Relaxed structures from a DFT study of the gas-phase reaction CH3CH2OH + SiH(NH2)3 → H2 + Si(NH2)3(OCH2CH3); second reactant: a molecular model of a hydride on nitride, surface modeled: silicon nitride

They can include metastable forms and fragments. Learned potentials proposed many of the starting structures.

A free molecule (2 C, 11 H, 3 N, 1 O and 1 Si atoms, singlet), relaxed in ωB97X-D3(BJ):
18
pbc="F F F"
C 0.107 -0.441 -2.818
H -0.178 -1.504 -2.842
H -0.377 0.07 -3.666
H 1.199 -0.376 -2.948
C -0.311 0.193 -1.503
H -1.408 0.144 -1.382
H -0.034 1.265 -1.492
O 0.327 -0.478 -0.428
Si 0.138 -0.007 1.14
N 0.526 1.599 1.573
H 1.486 1.889 1.663
H -0.095 2.366 1.374
N 1.269 -1.015 1.933
H 1.552 -1.881 1.503
H 1.332 -1.049 2.938
N -1.548 -0.109 1.465
H -2.07 -0.915 1.155
H -1.914 0.249 2.334

The reactants' complex (2 C, 13 H, 3 N, 1 O and 1 Si atoms, singlet), relaxed in ωB97X-D3(BJ):
20
pbc="F F F"
C 0.867 -1.05 -2.065
H 0.302 -1.874 -1.601
H 1.506 -0.599 -1.288
H 1.525 -1.472 -2.841
C -0.081 -0.017 -2.662
H 0.499 0.796 -3.141
H -0.696 -0.477 -3.452
O -0.991 0.516 -1.711
H -0.48 0.962 -1.008
N -0.004 0.08 3.403
H -0.838 0.373 3.887
H 0.817 0.134 3.985
Si 0.106 0.076 1.694
H 1.438 -0.529 1.415
N 0.159 1.571 0.796
H 1.033 2.079 0.805
H -0.609 2.217 0.929
N -1.313 -0.677 1.127
H -1.563 -0.611 0.15
H -1.68 -1.499 1.579
